Relaxed structures from a DFT study of the gas-phase oxidative addition PtCl2(CO) + HI → PtHCl2I(CO)

They can include metastable forms and fragments. Learned potentials proposed many of the starting structures.

A free molecule (1 C, 2 Cl, 1 H, 1 I, 1 O and 1 Pt atoms, singlet), relaxed in ωB97X-D3(BJ):
7
pbc="F F F"
Pt -0.173 -0.124 0.363
C -0.086 -0.211 -1.63
O -0.007 -0.23 -2.75
Cl 1.278 -1.896 0.461
Cl -1.752 1.528 0.178
H 0.949 0.88 0.49
I -0.209 0.054 2.888

The reactants' complex (1 C, 2 Cl, 1 H, 1 I, 1 O and 1 Pt atoms, singlet), relaxed in ωB97X-D3(BJ):
7
pbc="F F F"
Pt 0.051 -0.172 -0.137
C -0.782 -0.306 -1.805
O -1.287 -0.386 -2.813
Cl 1.263 -2.102 -0.465
Cl -1.085 1.766 0.339
I 1.258 -0.08 2.165
H 0.581 1.28 2.716
